Relaxed structures: TaTc on amorphous ZrO2

The learned potential PET-MAD made the oxide and the electrode by melting and quenching. DFT then relaxed the atoms toward forces of 0.1 eV/Å.

A periodic stack of oxide and electrode (O84Ta38Tc37Zr42), relaxed in r2SCAN:
201
Lattice="10.5 0 0 0 10.5 0 0 0 26.0562" pbc="T T T"
O 8.366 0.991 0.062
Zr 3.055 2.417 0.096
Zr 3.094 9.326 0.074
Zr 0.846 6.091 0.567
Zr 9.49 9.682 0.696
Zr 6.421 1.185 0.831
O 7.468 6.567 0.91
O 4.36 8.002 0.948
Zr 9.575 2.674 0.961
O 4.926 2.697 1.12
O 0.164 0.881 1.174
O 3.227 0.562 1.264
O 0.102 4.438 1.315
O 7.667 3.009 1.441
O 10.285 7.708 1.402
Zr 6.517 4.674 1.71
O 4.687 5.665 1.899
O 7.94 9.451 1.874
O 2.288 2.7 2.069
O 2.251 8.948 2.12
O 2.002 6.189 2.225
Zr 1.669 0.502 2.57
Zr 7.512 7.629 2.73
O 5.896 0.969 2.833
Zr 3.936 7.373 2.798
Zr 4.269 2.478 3.145
O 10.218 2.783 3.125
Zr 1.247 4.273 3.24
O 7.439 5.634 3.315
Zr 0.808 7.809 3.375
O 5.911 3.717 3.487
O 5.721 7.865 3.599
O 0.358 9.824 3.602
O 3.26 4.179 3.967
O 2.891 1.02 4.078
O 0.207 5.974 4.059
O 8.631 0.914 4.224
O 8.929 8.021 4.16
O 2.665 7.602 4.394
Zr 6.668 0.946 4.758
O 4.937 2.074 5.134
Zr 9.646 2.62 5.076
O 1.047 3.599 5.146
Zr 6.79 4.552 5.16
O 8.866 4.544 5.335
O 5.25 9.935 5.325
Zr 9.606 9.852 5.326
Zr 9.355 6.461 5.641
O 0.415 8.121 5.691
O 7.493 2.602 5.806
Zr 3.702 0.572 5.89
O 7.246 6.579 5.871
O 0.044 1.036 6.003
Zr 2.985 3.974 5.993
O 7.593 9.976 6.069
Zr 6.146 8.279 6.292
O 5.085 4.606 6.387
Zr 2.345 7.561 6.493
O 4.399 7.431 6.682
O 2.548 9.651 6.681
O 2.728 2.149 6.752
O 2.06 5.563 6.838
Tc 10.353 8.37 7.787
Tc 10.306 0.946 8.036
Tc 7.492 2.681 8.072
Ta 7.87 10.284 8.074
Tc 0.315 5.863 8.326
Ta 5.306 4.424 8.389
Ta 1.857 9.981 8.525
Ta 2.454 2.4 8.709
Tc 2.781 4.95 8.794
Tc 4.489 7.351 8.776
Ta 8.257 7.553 8.751
Tc 0.078 3.185 8.954
Ta 5.591 1.655 9.141
Tc 5.863 9.485 9.324
Ta 8.621 4.76 9.356
Tc 2.296 7.649 9.753
Tc 6.299 6.489 10.064
Ta 10.007 9.742 10.147
Ta 8.414 1.634 10.341
Ta 3.557 0.263 10.437
Tc 10.354 7.24 10.47
Ta 1.135 4.927 10.767
Tc 3.828 3.035 10.871
Tc 7.727 8.886 11.012
Ta 6.654 3.862 11.158
Ta 4.06 5.587 11.184
Ta 1.153 1.794 11.332
Tc 8.509 6.076 11.553
Ta 4.664 8.349 11.579
Tc 1.662 9.3 11.557
Tc 9.588 3.487 11.831
Ta 5.706 0.957 11.888
Tc 9.706 0.441 12.493
Ta 6.654 6.97 12.937
Tc 2.246 4.188 12.964
Tc 2.189 7.188 13.028
Ta 9.933 8.225 12.959
Tc 5.106 3.638 13.137
Tc 3.112 1.859 13.347
Tc 3.628 9.93 13.275
Ta 7.913 2.159 13.419
Tc 0.085 5.624 13.441
Ta 7.539 9.771 13.452
Tc 0.064 2.717 14.029
Ta 1.336 10.29 14.12
Ta 8.064 4.827 14.162
Ta 4.29 5.991 14.158
Tc 5.46 8.921 14.537
Tc 5.705 1.505 14.574
Tc 2.025 5.481 15.325
Ta 8.284 7.587 15.344
Tc 0.466 7.815 15.353
Ta 9.632 0.061 15.519
Ta 3.195 8.109 15.532
Tc 3.45 3.33 15.581
Tc 5.925 4.19 15.635
Ta 3.879 0.477 15.92
Tc 1.239 1.942 15.957
Ta 8.226 2.602 16.144
Ta 10.148 5.276 16.233
Tc 5.872 7.062 16.262
Ta 6.916 10.145 16.38
Tc 1.822 9.747 17.023
Ta 7.634 5.269 17.29
Ta 4.107 5.489 17.287
Ta 5.749 2.331 17.354
Ta 9.506 8.477 17.634
Ta 1.595 7.196 17.66
Tc 4.716 9.513 17.706
Ta 2.843 2.153 17.99
Ta 10.243 2.929 17.983
Tc 1.759 4.483 18.027
Tc 7.171 8.164 18.131
Ta 8.508 0.651 18.325
Tc 0.466 0.56 18.524
O 0.21 7.526 19.245
O 6.046 2.836 19.277
O 7.715 4.966 19.358
O 4.399 5.343 19.451
Zr 9.793 5.629 19.496
O 5.001 10.185 19.72
O 3.199 1.855 20.006
O 9.763 3.378 19.96
O 1.275 5.04 20.031
Zr 6.172 6.241 20.095
O 7.774 1.112 20.158
O 6.735 8.129 20.183
Zr 7.733 3.174 20.537
Zr 4.553 3.38 20.533
Zr 0.266 9.2 20.522
O 1.022 0.62 20.59
Zr 2.78 6.423 20.565
Zr 1.31 2.928 20.663
O 2.35 8.51 20.657
Zr 3.286 10.36 20.725
Zr 6.76 9.987 20.967
O 8.854 9.278 21.209
O 4.612 6.962 21.381
O 6.167 4.584 21.465
O 9.259 5.716 21.463
O 2.977 4.003 21.651
O 5.409 2.291 22.096
O 4.962 9.87 22.233
O 1.916 6.365 22.443
O 2.859 0.877 22.485
O 8.313 3.179 22.504
O 0.597 3.654 22.531
O 0.576 9.176 22.698
O 7.384 0.278 22.932
Zr 4.922 7.94 23.094
O 7.014 8.133 23.059
Zr 9.525 4.948 23.236
Zr 8.91 9.241 23.219
Zr 4.881 1.009 23.685
Zr 5.785 4.128 23.696
Zr 2.278 4.242 23.682
O 9.85 0.548 23.844
O 4.19 5.487 23.779
O 9.583 7.217 23.847
Zr 1.288 7.584 23.843
Zr 1.415 0.511 23.881
O 7.573 5.327 23.915
O 3.209 8.655 23.915
Zr 8.334 1.858 24.059
O 4.013 2.941 24.235
O 0.705 5.494 24.549
O 6.417 2.315 24.639
O 1.495 2.435 24.748
O 3.186 0.597 24.944
Zr 7.491 7.075 24.947
O 5.522 7.364 24.936
O 9.317 3.339 25.075
O 8.441 8.911 25.267
O 1.075 9.501 25.359
O 5.492 0.063 25.554
O 5.824 4.795 25.734
O 2.307 7.201 25.68
O 2.731 4.55 25.907
Zr 4.215 6.042 25.94

A periodic stack of oxide and electrode (O84Ta38Tc37Zr42), relaxed in r2SCAN:
201
Lattice="10.5 0 0 0 10.5 0 0 0 26.3052" pbc="T T T"
O 7.717 10.115 0.016
Zr 6.842 1.488 0.086
O 5.482 7.624 0.092
O 8.162 7.605 0.091
Zr 1.766 3.403 0.332
Zr 6.694 6.078 0.403
Zr 9.143 3.644 0.594
O 2.384 1.501 0.778
O 5.044 1.323 1.102
O 0.074 7.544 1.143
O 0.407 4.775 1.156
O 3.091 6.923 1.293
Zr 8.972 9.118 1.364
O 10.408 2.339 1.496
O 7.412 2.955 1.48
O 8.323 5.34 1.567
Zr 1.982 8.7 1.775
O 0.325 9.938 1.938
O 5.672 5.451 2.07
O 3.068 3.67 2.152
O 3.513 9.993 2.295
O 8.414 0.31 2.43
Zr 3.578 1.726 2.523
Zr 10.206 6.07 2.621
Zr 3.627 5.499 2.839
O 8.294 7.872 2.759
Zr 10.346 1.128 3.056
Zr 7.111 4.508 3.225
O 1.806 1.418 3.546
O 1.657 5.809 3.483
O 6.044 9.687 3.607
O 2.066 8.616 3.821
O 6.378 2.783 3.947
O 9.099 4.816 3.861
Zr 7.233 0.91 4.062
O 3.996 7.1 4.222
Zr 4.103 9.217 4.233
O 8.96 2.036 4.307
O 4.111 1.341 4.463
O 4.612 4.548 4.464
O 10.242 7.148 4.454
Zr 7.287 8.281 4.454
O 6.984 6.145 4.661
O 8.345 9.906 4.948
Zr 1.685 7.077 5.199
O 0.32 0.463 5.333
Zr 2.244 1.186 5.597
O 1.003 3.036 5.607
Zr 9.067 5.87 5.711
Zr 5.229 2.775 5.769
O 5.566 8.267 5.779
Zr 5.097 6.101 5.879
O 6.383 1.132 5.995
O 3.444 9.866 6.016
Zr 9.683 2.439 6.242
O 8.414 7.821 6.25
O 3.003 5.765 6.303
O 8.41 4.03 6.353
Zr 9.77 9.534 6.458
O 0.425 5.808 6.614
O 1.069 8.566 6.572
O 3.361 2.678 6.69
O 5.939 4.429 6.754
Zr 1.841 4.165 7.116
O 8.998 0.811 7.241
Ta 4.649 8.81 7.568
Tc 5.945 0.63 8.101
Ta 7.516 4.646 8.153
Tc 3.33 6.68 8.16
Ta 7.88 7.426 8.168
Ta 1.691 8.857 8.506
Ta 10.486 6.149 8.744
Tc 4.29 2.874 8.947
Ta 10.074 0.941 8.958
Tc 1.929 1.805 8.963
Tc 7.537 2.219 9.027
Tc 10.287 3.628 9.05
Tc 5.49 6.68 9.418
Ta 3.945 0.145 9.595
Tc 9.784 8.732 9.551
Ta 6.637 9.315 9.929
Ta 2.496 4.963 9.991
Ta 5.754 4.317 10.518
Tc 3.601 8.135 10.526
Ta 8.154 6.536 10.781
Tc 8.702 0.36 10.956
Ta 6.078 1.542 11.116
Ta 8.613 3.266 11.054
Ta 1.388 10.473 11.062
Tc 0.84 2.664 11.249
Tc 1.387 7.384 11.231
Ta 3.41 2.372 11.349
Tc 10.287 5.395 11.45
Tc 4.05 5.707 12.049
Ta 5.809 7.547 12.147
Tc 9.719 8.433 12.165
Tc 4.103 9.941 12.302
Ta 7.28 9.837 12.716
Tc 2.013 4.529 12.822
Ta 7.159 4.858 12.943
Tc 10.047 0.856 12.976
Ta 7.647 2.081 13.532
Ta 10.085 3.64 13.477
Ta 1.409 9.143 13.562
Tc 5.2 1.237 13.733
Ta 2.145 1.506 13.73
Ta 4.384 3.717 13.81
Tc 3.389 7.543 13.854
Ta 8.307 7.217 13.953
Ta 0.743 6.402 14.28
Tc 5.379 6.07 14.47
Ta 5.907 8.883 14.83
Tc 8.755 9.771 14.975
Tc 3.702 10.278 15.184
Tc 0.627 0.079 15.539
Tc 9.396 2.088 15.585
Ta 1.488 3.665 15.56
Ta 9.253 4.931 15.739
Tc 3.094 5.595 15.83
Ta 6.587 3.672 15.872
Tc 4.191 2.547 16.103
Ta 6.913 0.827 16.213
Tc 7.105 6.403 16.272
Ta 2.254 8.328 16.282
Ta 9.858 8.029 16.412
Tc 4.725 7.588 16.653
Ta 2.234 1.14 17.204
Tc 5.026 5.139 17.383
Ta 0.859 5.925 17.422
Ta 7.314 8.771 17.592
Ta 4.664 9.982 17.607
Tc 10.498 3.366 17.742
Tc 8.012 3.022 17.945
Ta 9.728 0.68 17.966
Tc 8.664 5.977 17.963
Tc 2.698 3.928 18.124
Tc 1.188 9.443 18.242
Ta 5.479 2.266 18.32
Tc 7.365 0.477 18.858
O 3.93 5.204 19.239
Tc 1.55 2.265 19.342
Zr 2.764 6.934 19.431
O 4.49 0.134 19.533
O 0.77 6.292 19.541
O 7.729 8.779 19.581
Zr 9.875 8.111 19.676
O 9.281 0.542 19.97
O 5.399 3.195 20.033
O 8.273 3.504 20.124
O 8.861 6.259 20.219
Zr 10.067 4.49 20.257
O 1.408 8.703 20.299
Zr 5.845 9.263 20.475
O 4.007 8.135 20.64
Zr 2.843 10.223 20.759
Zr 3.664 3.827 20.996
O 6.783 0.523 21.115
O 2.558 1.892 21.129
O 2.778 5.802 21.425
Zr 6.793 3.605 21.509
O 6.413 7.615 21.713
O 9.428 8.796 21.78
Zr 8.685 0.402 21.92
O 5.311 5.064 22.063
O 4.52 10.166 22.098
O 0.299 4.032 22.247
Zr 8.256 6.871 22.188
O 5.063 2.647 22.445
Zr 4.483 6.988 22.394
O 8.144 4.838 22.547
O 1.593 10.423 22.451
O 7.686 2.243 22.747
O 10.083 1.524 22.935
O 2.809 3.722 22.998
Zr 0.726 8.684 22.988
Zr 1.622 1.967 23.102
O 10.402 6.65 23.052
Zr 5.734 0.843 23.167
O 2.444 7.689 23.169
Zr 1.714 5.532 23.256
O 7.417 10.07 23.424
Zr 9.25 3.37 23.714
O 3.742 5.817 24.038
O 4.994 8.013 24.05
O 8.035 7.347 24.063
Zr 4.679 3.903 24.243
O 3.108 1.278 24.306
O 0.746 3.097 24.817
O 10.452 8.786 24.767
O 5.813 2.284 24.859
Zr 6.823 8.751 24.978
O 5.463 10.384 25.103
O 9.218 4.922 25.187
O 6.107 4.995 25.239
O 1.463 6.248 25.202
Zr 9.957 6.89 25.309
O 8.509 2.382 25.428
Zr 3.55 7.282 25.493
O 3.433 3.885 25.774
Zr 3.688 0.4 25.962
O 2.735 9.099 26.062

A periodic stack of oxide and electrode (O84Ta38Tc37Zr42), relaxed in r2SCAN:
201
Lattice="10.5 0 0 0 10.5 0 0 0 26.1458" pbc="T T T"
Zr 7.625 9.502 0.025
O 3.023 2.288 0.1
O 5.61 5.559 0.082
Zr 7.696 2.25 0.207
Zr 3.933 4.276 0.169
O 9.598 3.298 0.269
O 1.696 8.365 0.522
O 8.816 0.622 0.766
O 0.926 0.863 0.756
O 9.631 8.828 0.78
O 2.883 5.889 0.969
O 6.365 0.373 1.081
O 7.936 6.101 1.095
O 3.39 10.369 1.236
O 0.254 5.914 1.621
O 1.37 3.411 1.708
Zr 5.916 6.851 1.682
O 7.285 8.453 1.829
O 7.552 3.18 2.041
O 4.599 8.315 2.035
Zr 2.505 1.641 2.18
Zr 9.757 3.896 2.248
O 4.102 4.058 2.27
Zr 9.178 7.229 2.343
O 4.559 1.582 2.43
Zr 2.501 8.78 2.35
Zr 10.012 10.494 2.412
Zr 2.263 5.123 2.822
Zr 5.456 10.114 2.912
O 1.498 0.067 3.069
O 0.212 8.521 3.098
O 10.021 2.032 3.195
Zr 5.806 2.996 3.166
O 8.804 5.319 3.277
O 6.084 6.188 3.467
O 2.503 7.07 3.454
O 6.506 1.203 3.925
O 0.517 4.361 4.006
O 3.748 9.902 3.989
O 9.013 10.206 4.142
O 2.439 2.22 4.258
O 6.444 9.174 4.433
O 8.753 7.479 4.486
O 3.022 4.955 4.744
Zr 0.429 2.43 5.025
O 5.422 3.549 5.033
Zr 6.687 7.256 5.123
Zr 9.512 5.488 5.189
Zr 10.344 8.838 5.287
Zr 7.467 0.198 5.476
Zr 2.67 0.295 5.491
O 0.578 6.787 5.469
Zr 2.746 6.877 5.606
O 0.493 0.458 5.653
O 7.475 5.437 5.846
O 4.779 7.133 5.865
O 1.965 8.869 5.872
Zr 3.533 3.482 5.989
O 9.489 3.502 6.011
O 4.284 1.307 6.364
O 7.278 1.926 6.565
O 1.898 2.359 6.666
O 8.92 9.373 6.726
Zr 6.594 3.812 6.862
Tc 0.446 6.361 7.526
O 4.621 4.438 7.578
Ta 5.114 7.779 7.767
Tc 10.271 0.304 7.925
Ta 9.712 4.079 7.942
Tc 7.051 9.254 7.857
Ta 4.665 0.295 8.017
Tc 7.808 6.138 7.97
Ta 2.225 8.867 8.103
Ta 2.832 5.571 8.316
Ta 9.521 8.189 8.395
Tc 7.099 1.355 8.569
Ta 1.869 1.583 8.558
Ta 5.511 5.296 9.288
Ta 9.631 2.05 9.745
Tc 1.05 4.393 9.739
Tc 7.496 3.833 9.761
Tc 4.854 2.101 10.041
Tc 1.299 7.151 9.975
Tc 4.017 7.776 10.038
Tc 7.352 7.496 10.114
Tc 8.483 10.105 10.14
Tc 9.378 5.704 10.197
Ta 0.655 10.007 10.347
Ta 5.946 9.718 10.399
Ta 3.309 0.072 10.758
Tc 1.518 2.342 11.035
Ta 3.294 5.069 11.05
Tc 7.286 1.551 11.341
Tc 9.731 8.08 11.296
Ta 5.703 6.792 11.921
Ta 5.783 3.721 12.005
Tc 2.346 7.921 12.032
Tc 9.81 1.096 12.148
Ta 8.905 3.901 12.148
Tc 5.308 1.007 12.714
Ta 0.93 5.681 12.684
Tc 4.605 9.04 12.811
Ta 7.669 9.551 12.843
Ta 3.156 2.605 12.983
Tc 1.884 0.231 13.124
Ta 8.497 6.75 13.146
Tc 0.198 8.777 13.327
Tc 0.495 2.912 13.559
Ta 4.002 5.36 13.733
Tc 7.598 2.314 13.974
Tc 6.684 5.092 14.18
Ta 9.824 0.592 14.634
Ta 2.648 7.584 14.577
Tc 9.246 4.748 14.689
Ta 5.872 7.801 14.757
Ta 3.782 0.042 14.933
Ta 5.224 2.76 14.955
Tc 6.308 10.361 15.043
Tc 8.783 8.851 15.309
Tc 0.123 6.817 15.351
Ta 1.695 4.64 15.556
Ta 1.967 1.867 15.723
Tc 1.19 9.348 15.791
Tc 9.862 2.859 15.976
Tc 4.655 5.75 16.273
Ta 7.84 6.595 16.3
Tc 7.675 1.335 16.623
Ta 7.212 3.895 16.732
Tc 4.257 8.753 16.909
Tc 4.995 1.196 17.206
Tc 10.084 0.48 17.398
Ta 2.304 6.942 17.358
Ta 7.253 9.36 17.433
Ta 3.915 3.513 17.5
Ta 9.912 5.199 17.505
Ta 10.021 8.316 17.742
Ta 2.332 10.398 17.696
Ta 0.89 2.697 18.212
Ta 5.672 7.16 18.213
Tc 8.829 3.032 18.5
O 2.128 6.684 19.281
O 6.51 8.93 19.331
O 4.288 3.809 19.446
O 5.105 0.807 19.501
O 10.355 8.499 19.722
Zr 4.359 9.465 19.705
O 2.321 10.043 19.705
O 7.285 3.317 19.844
O 1.426 2.216 20.024
Zr 0.351 0.062 20.085
Zr 3.572 5.582 20.151
O 4.78 7.288 20.212
Zr 8.251 8.526 20.415
Zr 5.557 2.428 20.539
O 7.282 6.422 20.588
Zr 0.481 6.587 20.656
Zr 8.028 4.601 21.234
O 8.993 10.307 21.221
O 1.922 4.867 21.295
Zr 0.477 3.214 21.509
O 9.987 5.059 21.664
O 1.855 7.715 21.677
O 9.505 7.553 21.82
O 3.951 2.543 21.915
O 0.674 0.947 22.024
O 3.806 10.019 21.983
O 6.347 1.198 22.14
O 6.332 3.882 22.116
O 4.282 5.603 22.066
O 9.068 2.732 22.162
Zr 5.926 6.848 22.163
O 6.922 8.725 22.151
Zr 2.735 1.154 22.71
Zr 9.034 0.898 22.989
O 7.525 6.045 23.214
Zr 5.608 9.969 23.176
O 1.638 2.975 23.286
Zr 2.844 4.713 23.276
O 4.695 8.041 23.284
Zr 2.634 8.324 23.304
Zr 5.935 2.697 23.702
Zr 9.149 7.588 23.767
O 4.442 1.14 24.054
O 2.638 6.501 24.236
O 2.16 10.173 24.206
O 4.399 4.019 24.281
O 9.117 9.608 24.319
O 0.649 8.04 24.353
O 7.407 1.116 24.462
O 10.405 1.287 24.548
O 7.468 3.675 24.773
O 9.706 6.038 25.016
O 7.534 7.71 25.119
O 5.678 9.666 25.172
O 1.856 4.469 25.298
Zr 7.599 5.597 25.352
Zr 0.439 9.872 25.451
Zr 0.92 2.65 25.696
Zr 1.174 6.487 25.867
Zr 4.639 0.773 26.119
O 5.608 2.608 26.084

A periodic stack of oxide and electrode (O84Ta38Tc37Zr42), relaxed in r2SCAN:
201
Lattice="10.5 0 0 0 10.5 0 0 0 25.744" pbc="T T T"
Zr 7.27 8.627 -0.002
O 6.112 3.843 0.133
Zr 7.888 5.218 0.103
O 8.714 3.036 0.153
Zr 6.864 1.746 0.261
O 8.147 10.483 0.263
Zr 4.07 10.066 0.44
Zr 4.568 5.292 0.573
O 0.017 1.344 0.978
O 8.506 7.2 1.02
O 2.732 0.957 1.255
O 0.621 3.852 1.327
O 0.081 9.115 1.283
O 3.101 6.399 1.366
O 5.781 8.966 1.485
O 5.262 1.079 1.6
O 3.457 3.857 1.564
O 0.478 6.547 1.745
O 8.164 4.579 2.045
O 5.568 6.149 2.131
O 3.097 9.075 2.056
O 7.652 1.678 2.21
Zr 9.387 2.737 2.225
Zr 1.877 5.114 2.423
Zr 1.275 10.49 2.365
Zr 3.871 2.189 2.777
Zr 9.561 7.606 2.892
Zr 4.209 7.684 3.018
Zr 6.659 10.335 3.024
O 8.399 9.301 3.103
Zr 6.731 5.036 3.408
O 10.36 1.187 3.49
O 5.463 3.413 3.47
O 2.409 1.139 3.848
O 10.262 3.748 3.838
O 2.895 6.312 3.94
O 0.467 9.033 3.919
O 2.57 3.753 4.066
O 8.088 6.506 4.064
O 5.109 0.877 4.242
O 5.742 8.737 4.167
O 0.161 6.421 4.349
O 7.682 0.734 4.67
O 3.192 8.686 4.739
Zr 1.039 2.471 4.791
O 7.75 3.79 4.775
O 5.456 6.065 4.816
Zr 9.452 10.233 4.941
Zr 6.417 2.319 5.183
Zr 9.411 5.092 5.37
Zr 1.48 7.681 5.352
Zr 3.852 5.011 5.463
O 8.516 8.597 5.737
Zr 4.304 10.002 5.674
Zr 6.834 7.493 5.784
O 4.573 3.138 5.87
O 0.122 1.16 6.118
O 0.567 3.99 6.241
O 7.719 5.728 6.574
O 2.611 6.276 6.702
O 5.76 9.066 6.795
O 6.584 1.327 6.951
Tc 9.961 8.284 7.211
Tc 4.039 2.407 7.679
Tc 0.757 5.74 7.686
Ta 0.644 10.488 7.693
Ta 10.338 3.321 8.072
Tc 5.979 5.485 8.111
Tc 3.269 0.053 8.234
Tc 2.316 8.023 8.188
Ta 8.726 5.841 8.347
Ta 7.832 2.007 8.414
Ta 5.093 7.917 8.426
Ta 5.819 0.107 8.527
Ta 3.467 5.356 8.588
Tc 8.938 10.284 9.118
Tc 2.125 2.51 9.189
Tc 7.725 8.015 9.209
Ta 5.53 3.215 9.512
Ta 0.2 7.916 9.591
Ta 0.663 4.935 10.245
Tc 10.002 1.913 10.306
Tc 1.238 10.427 10.292
Ta 8.159 3.991 10.473
Ta 5.874 6.055 10.592
Ta 3.544 8.926 10.671
Ta 3.888 1.204 10.772
Tc 3.063 6.469 10.955
Tc 7.396 1.287 11.055
Tc 3.574 3.932 11.149
Ta 6.476 9.269 11.059
Tc 8.588 6.749 11.247
Ta 9.504 9.672 11.657
Tc 1.462 2.482 11.854
Ta 5.878 2.932 12.318
Ta 0.537 7.274 12.284
Tc 9.767 4.071 12.364
Ta 2.008 10.405 12.71
Tc 5.686 7.511 12.83
Tc 1.859 5.079 12.91
Tc 7.271 5.096 12.929
Tc 4.852 10.391 12.887
Tc 9.912 1.3 13.098
Ta 4.465 5.278 13.356
Ta 3.174 7.958 13.385
Tc 8.191 7.928 13.507
Ta 3.444 2.401 13.676
Ta 7.735 0.004 13.79
Ta 8.048 2.948 14.269
Ta 9.462 5.944 14.482
Ta 0.086 9.121 14.457
Ta 0.493 3.571 14.585
Tc 5.564 1.149 15.015
Tc 5.851 8.944 14.972
Tc 1.626 1.279 15.075
Tc 5.694 3.798 15.149
Ta 1.531 6.653 15.22
Ta 6.648 6.185 15.305
Tc 2.831 4.229 15.6
Ta 3.158 9.726 15.562
Tc 4.098 6.701 15.71
Ta 9.731 1.126 15.961
Ta 8.566 8.167 16.419
Tc 9.156 3.631 16.503
Tc 7.561 10.433 16.573
Tc 3.897 2.177 16.665
Tc 0.549 8.881 17.13
Ta 6.878 2.319 17.221
Tc 8.141 5.752 17.307
Ta 1.151 2.93 17.371
Ta 5.721 8.049 17.405
Tc 4.997 10.436 17.46
Ta 4.921 4.456 17.551
Ta 0.075 6.205 17.576
Tc 2.171 0.405 17.696
Ta 2.772 7.929 17.798
Tc 2.464 5.354 17.927
O 0.678 10.026 19.14
O 7.317 2.065 19.203
O 0.623 2.658 19.281
Zr 7.708 0.099 19.377
O 7.737 5.817 19.367
O 5.401 7.537 19.385
O 2.809 1.144 19.603
O 10.41 6.337 19.638
O 5.717 10.257 19.563
O 5.113 4.485 19.674
Zr 7.149 3.949 19.844
O 2.527 4.913 20.04
O 2.696 8.156 19.952
Zr 0.39 8.227 20.082
Zr 0.469 4.438 20.218
Zr 3.878 10.028 20.335
Zr 3.633 2.977 20.351
Zr 4.046 6.339 20.421
Zr 7.226 7.319 20.388
O 8.667 8.867 20.375
Zr 0.862 1.031 20.552
O 9.36 1.043 20.757
O 9.017 4.012 21.051
O 1.804 2.679 21.55
O 4.358 1.364 21.628
O 6.64 3.13 21.688
O 5.81 6.437 21.669
O 7.218 0.131 21.891
O 2.104 10.476 21.915
O 3.977 4.148 22.093
O 0.67 5.32 22.138
O 8.438 6.968 22.112
O 0.299 8.609 22.079
O 4.583 9.168 22.182
Zr 8.402 2.006 22.336
O 3.296 6.983 22.319
Zr 8.75 9.111 22.578
Zr 9.198 5.228 22.84
Zr 5.557 0.315 23.128
Zr 2.413 5.274 23.186
Zr 2.672 1.789 23.319
Zr 2.436 8.818 23.289
O 9.292 0.36 23.432
O 9.684 3.179 23.398
Zr 5.669 3.736 23.407
Zr 5.266 7.301 23.524
O 6.815 8.717 23.647
O 7.422 4.821 23.776
O 6.997 1.957 23.891
O 4.517 2.244 24.099
O 3.393 0.035 24.154
O 4.422 5.387 24.237
O 2.038 3.652 24.317
O 0.984 1.335 24.381
O 1.684 6.714 24.369
O 9.227 8.47 24.602
O 4.017 8.262 24.754
O 1.221 9.152 24.84
O 9.728 5.547 24.874
O 5.816 0.027 25.143
Zr 0.26 3.046 25.202
O 6.355 6.695 25.323
Zr 10.135 10.419 25.263
Zr 0.248 7.378 25.628
